Relaxed structures: Nb10Si6C

One point defect at a time was put into Nb10Si6C: Si vacancy; C interstitial; Nb interstitial. The perfect cell has 34 atoms. Its lattice was held, and the atoms relaxed.

Nb10Si6C (P-31m), relaxed in r2SCAN+SOC:
{"group": "P-31m", "cell": {"a": 7.566, "c": 5.248}, "sites": [["C", "1a", 0, 0, 0], ["Nb", "2c", "1/3", "2/3", 0], ["Nb", "2d", "1/3", "2/3", 0.5], ["Nb", "6k", 0, 0.2411, 0.2445], ["Si", "6k", 0, 0.3998, 0.741]]}

A neutral Si vacancy in Nb10Si6C (P-31m), 34-atom cell, relaxed in r2SCAN:
33
Lattice="7.5666 0 0 -3.7833 6.5529 0 0 0 10.4951" pbc="T T T"
Nb 3.776 2.186 0.014
Nb -0.007 4.367 0.014
Nb 1.814 0 1.224
Nb -0.906 1.585 1.258
Nb 2.877 4.968 1.258
Si 4.558 0 1.374
Si 1.498 2.628 1.405
Si 5.281 3.924 1.405
Nb 3.761 2.093 2.65
Nb -0.022 4.46 2.65
Si -1.505 2.631 3.892
Si 2.279 3.922 3.892
Nb 5.762 0 3.976
Nb 0.916 1.571 3.962
Nb -2.867 4.982 3.962
C 0.053 0 5.244
Nb 3.776 2.118 5.238
Nb -0.008 4.434 5.238
Nb -0.89 1.575 6.546
Nb 2.893 4.978 6.546
Nb 1.809 0 6.59
Si 4.553 0 6.583
Si 1.511 2.633 6.562
Si 5.295 3.919 6.562
Nb 3.78 2.183 7.868
Nb -0.004 4.369 7.868
Si 6.047 2.624 9.136
Si 2.264 3.929 9.136
Si 3.026 0 9.151
Nb 5.736 0 9.207
Nb 0.906 1.584 9.198
Nb 4.69 4.969 9.198
C 7.558 0 10.472

A neutral Si vacancy in Nb10Si6C (P-31m), 34-atom cell, relaxed in PBEsol:
33
Lattice="7.5248 0 0 -3.7624 6.5167 0 0 0 10.4323" pbc="T T T"
Nb 3.755 2.174 0.014
Nb -0.007 4.343 0.014
Nb 1.804 0 1.218
Nb -0.9 1.573 1.253
Nb 2.863 4.944 1.253
Si 4.534 0 1.357
Si 1.49 2.614 1.393
Si 5.252 3.903 1.393
Nb 3.74 2.081 2.636
Nb -0.022 4.436 2.636
Nb 0.915 1.555 3.938
Si -1.493 2.615 3.874
Si 2.269 3.902 3.874
Nb -2.847 4.961 3.938
Nb 5.729 0 3.955
C 0.043 0 5.214
Nb 3.752 2.102 5.203
Nb -0.01 4.415 5.203
Nb 1.798 0 6.542
Si 4.531 0 6.549
Nb -0.885 1.565 6.502
Si 1.501 2.618 6.516
Si 5.264 3.899 6.516
Nb 2.877 4.952 6.502
Nb 3.758 2.173 7.819
Nb -0.004 4.344 7.819
Si 3.006 0 9.096
Nb 0.9 1.573 9.147
Si 6.015 2.608 9.086
Si 2.252 3.909 9.086
Nb 4.662 4.943 9.147
Nb 5.706 0 9.156
C 7.517 0 10.411

A neutral Si vacancy in Nb10Si6C (P-31m), 34-atom cell, relaxed in r2SCAN+SOC:
33
Lattice="7.5664 0 0 -3.7832 6.5527 0 0 0 10.4951" pbc="T T T"
Nb 3.776 2.186 0.014
Nb -0.007 4.367 0.014
Nb 1.813 0 1.224
Nb -0.906 1.585 1.259
Nb 2.877 4.968 1.259
Si 4.557 0 1.373
Si 1.498 2.628 1.405
Si 5.281 3.924 1.405
Nb 3.761 2.092 2.65
Nb -0.023 4.46 2.65
Si -1.505 2.631 3.891
Si 2.278 3.922 3.891
Nb 5.762 0 3.976
Nb 0.916 1.571 3.962
Nb -2.867 4.981 3.962
C 0.053 0 5.244
Nb 3.776 2.119 5.238
Nb -0.007 4.434 5.238
Nb -0.89 1.575 6.545
Nb 2.893 4.977 6.545
Nb 1.809 0 6.591
Si 4.552 0 6.582
Si 1.511 2.633 6.562
Si 5.295 3.92 6.562
Nb 3.78 2.183 7.868
Nb -0.004 4.369 7.868
Si 6.047 2.624 9.135
Si 2.264 3.929 9.135
Si 3.026 0 9.151
Nb 5.736 0 9.207
Nb 0.907 1.584 9.198
Nb 4.69 4.969 9.198
C 7.558 0 10.472

A neutral C interstitial in Nb10Si6C (P-31m), 34-atom cell, relaxed in r2SCAN:
{"group": "P-31m", "cell": {"a": 7.567, "c": 10.495}, "sites": [["C", "1b", 0, 0, 0.5], ["C", "2e", 0, 0, 0.2376], ["Nb", "2c", "1/3", "2/3", 0], ["Nb", "2d", "1/3", "2/3", 0.5], ["Nb", "4h", "1/3", "2/3", 0.2483], ["Nb", "6k", 0, 0.2344, 0.3726], ["Nb", "6k", 0, 0.2435, 0.8753], ["Si", "6k", 0, 0.3996, 0.1204], ["Si", "6k", 0, 0.4068, 0.6255]]}

A neutral C interstitial in Nb10Si6C (P-31m), 34-atom cell, relaxed in PBEsol:
{"group": "P-31m", "cell": {"a": 7.525, "c": 10.432}, "sites": [["C", "1b", 0, 0, 0.5], ["C", "2e", 0, 0, 0.2384], ["Nb", "2c", "1/3", "2/3", 0], ["Nb", "2d", "1/3", "2/3", 0.5], ["Nb", "4h", "1/3", "2/3", 0.2482], ["Nb", "6k", 0, 0.2341, 0.3726], ["Nb", "6k", 0, 0.2432, 0.8752], ["Si", "6k", 0, 0.3993, 0.1208], ["Si", "6k", 0, 0.4066, 0.6256]]}

A neutral C interstitial in Nb10Si6C (P-31m), 34-atom cell, relaxed in r2SCAN+SOC:
{"group": "P-31m", "cell": {"a": 7.566, "c": 10.495}, "sites": [["C", "1b", 0, 0, 0.5], ["C", "2e", 0, 0, 0.2376], ["Nb", "2c", "1/3", "2/3", 0], ["Nb", "2d", "1/3", "2/3", 0.5], ["Nb", "4h", "1/3", "2/3", 0.2483], ["Nb", "6k", 0, 0.2345, 0.3726], ["Nb", "6k", 0, 0.2436, 0.8752], ["Si", "6k", 0, 0.3995, 0.1204], ["Si", "6k", 0, 0.4068, 0.6255]]}

A neutral Nb interstitial in Nb10Si6C (P-31m), 34-atom cell, relaxed in r2SCAN:
{"group": "P-31m", "cell": {"a": 7.567, "c": 10.495}, "sites": [["C", "2e", 0, 0, 0.2487], ["Nb", "1b", 0, 0, 0.5], ["Nb", "2c", "1/3", "2/3", 0], ["Nb", "2d", "1/3", "2/3", 0.5], ["Nb", "4h", "1/3", "2/3", 0.2492], ["Nb", "6k", 0, 0.2402, 0.8752], ["Nb", "6k", 0, 0.267, 0.3531], ["Si", "6k", 0, 0.3897, 0.6179], ["Si", "6k", 0, 0.4025, 0.1141]]}

A neutral Nb interstitial in Nb10Si6C (P-31m), 34-atom cell, relaxed in PBEsol:
{"group": "P-31m", "cell": {"a": 7.525, "c": 10.432}, "sites": [["C", "2e", 0, 0, 0.2502], ["Nb", "1b", 0, 0, 0.5], ["Nb", "2c", "1/3", "2/3", 0], ["Nb", "2d", "1/3", "2/3", 0.5], ["Nb", "4h", "1/3", "2/3", 0.2491], ["Nb", "6k", 0, 0.2398, 0.8744], ["Nb", "6k", 0, 0.267, 0.3535], ["Si", "6k", 0, 0.3896, 0.6187], ["Si", "6k", 0, 0.4022, 0.1144]]}

A neutral Nb interstitial in Nb10Si6C (P-31m), 34-atom cell, relaxed in r2SCAN+SOC:
{"group": "P-31m", "cell": {"a": 7.566, "c": 10.495}, "sites": [["C", "2e", 0, 0, 0.2488], ["Nb", "1b", 0, 0, 0.5], ["Nb", "2c", "1/3", "2/3", 0], ["Nb", "2d", "1/3", "2/3", 0.5], ["Nb", "4h", "1/3", "2/3", 0.2492], ["Nb", "6k", 0, 0.2402, 0.8751], ["Nb", "6k", 0, 0.267, 0.3531], ["Si", "6k", 0, 0.3897, 0.618], ["Si", "6k", 0, 0.4025, 0.1141]]}
